Relaxed point defects in Zr3NbC4 (R-3m)

Each is one defect in a periodic cell, named by the atoms that it adds and removes. Nearby atoms may have rearranged, and its site needn't be the most stable one. Unless it was free, the lattice is the bulk crystal's, which may come from another functional.

One interstitial C atom (C33Nb8Zr24), relaxed in r2SCAN with the lattice free:
65
Lattice="13.1901 0.0454 0.0463 19.7655 -5.6734 0.0811 39.4999 -9.4109 -10.5888" pbc="T T T"
Zr 42.801 -9.405 -10.572
Zr 52.692 -9.374 -10.532
C 52.676 -13.174 -9.164
C 55.981 -13.189 -9.153
C 44.439 -10.348 -9.224
C 47.734 -10.334 -9.215
C 51.044 -10.315 -9.172
C 59.264 -13.176 -9.147
C 62.552 -13.176 -9.128
C 54.319 -10.308 -9.145
Zr 46.081 -11.27 -7.913
Zr 49.354 -11.311 -7.878
Zr 34.558 -8.464 -7.898
Zr 37.821 -8.45 -7.91
Zr 41.166 -8.437 -7.866
Zr 44.456 -8.448 -7.859
Zr 52.688 -11.308 -7.827
Zr 55.983 -11.259 -7.791
C 27.944 -6.529 -6.568
C 42.788 -9.412 -6.465
C 46.102 -9.388 -6.48
C 49.38 -9.406 -6.462
C 31.242 -6.596 -6.541
C 34.588 -6.56 -6.493
C 37.886 -6.512 -6.507
C 39.432 -9.368 -6.324
Nb 36.171 -7.502 -5.25
Nb 39.548 -7.16 -5.306
Nb 31.001 -4.896 -5.324
Nb 44.452 -10.304 -5.211
Nb 47.69 -10.286 -5.227
Nb 42.807 -7.614 -5.177
Nb 32.945 -7.468 -5.223
Nb 21.422 -4.714 -5.222
C 39.145 -9.211 -4.923
C 38.03 -8.564 -4.152
C 34.596 -8.471 -3.987
C 32.931 -5.779 -3.955
C 23.053 -5.676 -4.039
C 29.602 -5.65 -3.999
C 26.348 -5.569 -4.008
C 44.458 -8.461 -3.936
C 41.307 -8.395 -3.907
Zr 16.464 -3.786 -2.652
Zr 19.816 -3.789 -2.67
Zr 24.724 -6.587 -2.631
Zr 28.008 -6.595 -2.614
Zr 31.308 -6.609 -2.585
Zr 34.609 -6.594 -2.575
Zr 23.069 -3.757 -2.616
Zr 26.356 -3.724 -2.636
C 18.123 -4.721 -1.316
C 21.417 -4.714 -1.284
C 24.719 -4.713 -1.284
C 28.032 -4.67 -1.275
C 9.883 -1.886 -1.322
C 13.18 -1.859 -1.315
C 16.498 -1.876 -1.338
C 19.771 -1.86 -1.316
Zr 11.533 -2.839 0.039
Zr 18.132 -2.81 0.035
Zr 26.366 -5.646 0.083
Zr 29.663 -5.639 0.098
Zr 14.832 -2.819 0.055
Zr 21.423 -2.801 0.06
